Relaxed structures: Cu3Sn with Ag on 15 of 30 Cu sites and Pb on 2 of 10 Sn sites

The cell and atoms relaxed within their starting symmetry. The learned potential PET-MAD chose the sites of any additives.

The crystal (Ag15Cu15Pb2Sn8), relaxed in r2SCAN:
{"group": "Amm2", "cell": {"a": 4.484, "b": 5.883, "c": 51.05}, "sites": [["Ag", "2a", 0, 0, 0.5737], ["Ag", "2a", 0, 0, 0.7548], ["Ag", "2a", 0, 0, 0.8767], ["Ag", "2a", 0, 0, 0.9812], ["Ag", "2b", 0.5, 0, 0.2147], ["Ag", "2b", 0.5, 0, 0.3231], ["Ag", "2b", 0.5, 0, 0.4467], ["Ag", "4d", 0, 0.2427, 0.8065], ["Ag", "4d", 0, 0.247, 0.4265], ["Ag", "4e", 0.5, 0.2422, 0.3932], ["Ag", "4e", 0.5, 0.2488, 0.2732], ["Cu", "2a", 0, 0, 0.6602], ["Cu", "2b", 0.5, 0, 0.0389], ["Cu", "2b", 0.5, 0, 0.1298], ["Cu", "4d", 0, 0.2262, 0.0262], ["Cu", "4d", 0, 0.2277, 0.7038], ["Cu", "4d", 0, 0.2327, 0.1171], ["Cu", "4e", 0.5, 0.224, 0.086], ["Cu", "4e", 0.5, 0.2263, 0.9961], ["Cu", "4e", 0.5, 0.2286, 0.6722], ["Pb", "2a", 0, 0, 0.3635], ["Pb", "2b", 0.5, 0, 0.8363], ["Sn", "2a", 0, 0, 0.0718], ["Sn", "2a", 0, 0, 0.1625], ["Sn", "2a", 0, 0, 0.2518], ["Sn", "2a", 0, 0, 0.4826], ["Sn", "2b", 0.5, 0, 0.5384], ["Sn", "2b", 0.5, 0, 0.6269], ["Sn", "2b", 0.5, 0, 0.7185], ["Sn", "2b", 0.5, 0, 0.9462]]}
